Relaxed point defects in SrLaScGeO6 (R3)

Each is one defect in a periodic cell, named by the atoms that it adds and removes. Nearby atoms may have rearranged, and its site needn't be the most stable one. Unless it was free, the lattice is the bulk crystal's, which may come from another functional.

One interstitial H atom (Ge4HLa4O24Sc4Sr4, net moment 1 μB), relaxed in r2SCAN with the lattice free:
41
Lattice="5.6138 3.3254 -4.6478 5.5463 -3.2771 4.597 -0.0074 -6.4668 -4.5263" pbc="T T T"
O 6.796 -4.074 -7.736
O 4.361 -1.037 -5.965
O 4.398 -5.466 -5.793
O 8.366 -3.383 -5.594
Sr 5.656 -3.2 -5.627
O 2.523 -3.44 -5.501
O 5.506 1.391 -5.524
Sc 2.838 -1.61 -4.59
O 9.427 -6.532 -3.845
O 3.203 0.094 -3.493
O 3.869 -6.991 -3.393
La 2.777 -4.815 -3.432
O 5.871 -4.746 -3.382
La 8.349 -4.528 -3.391
O 4.154 -2.68 -3.356
O 6.815 -2.2 -3.409
La 5.687 0.083 -3.352
O 9.725 -2.399 -3.26
H 9.283 -7.145 -3.052
Ge 0.029 -3.244 -2.263
Ge 5.597 -3.223 -2.277
Ge 2.738 1.471 -2.183
O 1.484 -4.06 -1.361
Sr 5.542 -6.5 -1.169
O 4.372 -4.197 -1.164
O 7.064 -3.846 -1.23
Sr 2.84 -1.736 -1.186
O 5.424 -1.729 -1.155
O 1.716 0.436 -1.159
O 7.237 0.643 -1.237
Sr 8.426 -1.6 -1.101
Sc 0.094 0.024 -0.078
Sc 2.788 -4.846 0.014
Sc 5.639 -0.01 0.01
O 5.798 -7.862 0.985
La 5.525 -3.272 1.048
O 2.826 -3.057 1.017
O 6.774 -5.359 1.34
O 6.766 -1.208 1.292
Ge 2.8 -1.641 2.285
O 4.413 -2.376 2.996
